Relaxed point defects in Mn2Ti7N9 (Fm-3m)

Each is one defect in a periodic cell, named by the atoms that it adds and removes. Nearby atoms may have rearranged, and its site needn't be the most stable one. Unless it was free, the lattice is the bulk crystal's, which may come from another functional.

One N vacancy (Mn12N53Ti42, net moment 0.9 μB), relaxed in r2SCAN:
107
Lattice="6.3735 6.3735 0 6.3735 -6.3735 0 0 0 -12.7284" pbc="T T T"
Mn 0 0 -10.768
Ti 4.261 -4.261 -10.617
N 6.374 -4.217 -10.576
Ti 2.113 -2.113 -10.617
N 4.246 -2.128 -10.607
Ti 6.374 -2.096 -10.627
N 8.501 -2.128 -10.607
N 2.157 0 -10.576
Ti 4.278 0 -10.627
N 6.374 0 -10.617
Ti 8.469 0 -10.627
N 10.59 0 -10.576
Ti 2.113 2.113 -10.617
N 4.246 2.128 -10.607
Ti 6.374 2.096 -10.627
N 8.501 2.128 -10.607
N 6.374 4.217 -10.576
Ti 4.261 4.261 -10.617
Ti 6.374 -4.281 -8.473
N 4.248 -4.248 -8.49
N 6.374 -2.176 -8.531
N 2.125 -2.125 -8.49
Ti 4.249 -2.124 -8.489
Ti 8.498 -2.124 -8.489
N 0 0 -8.479
Ti 2.093 0 -8.473
N 4.198 0 -8.531
N 8.549 0 -8.531
Ti 10.654 0 -8.473
N 2.125 2.125 -8.49
Ti 4.249 2.124 -8.489
Ti 8.498 2.124 -8.489
N 6.374 2.176 -8.531
N 4.248 4.248 -8.49
Ti 6.374 4.281 -8.473
Mn 6.374 0 -8.408
Ti 4.26 -4.26 -6.364
N 6.374 -4.268 -6.364
N 4.201 -2.173 -6.364
N 8.547 -2.173 -6.364
Ti 2.113 -2.113 -6.364
Mn 6.374 -2.09 -6.364
Ti 0 0 -6.364
N 2.106 0 -6.364
Mn 4.283 0 -6.364
N 6.374 0 -6.364
Mn 8.464 0 -6.364
N 10.641 0 -6.364
Ti 2.113 2.113 -6.364
Mn 6.374 2.09 -6.364
N 4.201 2.173 -6.364
N 8.547 2.173 -6.364
Ti 4.26 4.26 -6.364
N 6.374 4.268 -6.364
Ti 6.374 -4.281 -4.255
Ti 2.093 0 -4.255
Mn 6.374 0 -4.32
Ti 10.654 0 -4.255
Ti 6.374 4.281 -4.255
N 4.248 -4.248 -4.239
N 6.374 -2.176 -4.197
N 2.125 -2.125 -4.239
Ti 4.249 -2.124 -4.239
Ti 8.498 -2.124 -4.239
N 0 0 -4.249
N 4.198 0 -4.197
N 8.549 0 -4.197
N 2.125 2.125 -4.239
Ti 4.249 2.124 -4.239
Ti 8.498 2.124 -4.239
N 6.374 2.176 -4.197
N 4.248 4.248 -4.239
N 6.374 -4.217 -2.152
N 2.157 0 -2.152
N 10.59 0 -2.152
N 6.374 4.217 -2.152
Ti 4.261 -4.261 -2.111
Ti 2.113 -2.113 -2.111
N 4.246 -2.128 -2.121
Ti 6.374 -2.096 -2.102
N 8.501 -2.128 -2.121
Ti 4.278 0 -2.102
N 6.374 0 -2.111
Ti 8.469 0 -2.102
Ti 2.113 2.113 -2.111
N 4.246 2.128 -2.121
Ti 6.374 2.096 -2.102
N 8.501 2.128 -2.121
Ti 4.261 4.261 -2.111
Mn 0 0 -1.96
N 4.211 -4.211 0
Mn 6.374 -4.247 0
N 2.162 -2.162 0
Ti 4.256 -2.118 0
N 6.374 -2.102 0
Ti 8.491 -2.118 0
Mn 2.127 0 0
N 4.272 0 0
Ti 6.374 0 0
N 8.475 0 0
Mn 10.62 0 0
Ti 4.256 2.118 0
N 6.374 2.102 0
Ti 8.491 2.118 0
N 2.162 2.162 0
N 4.211 4.211 0
Mn 6.374 4.247 0
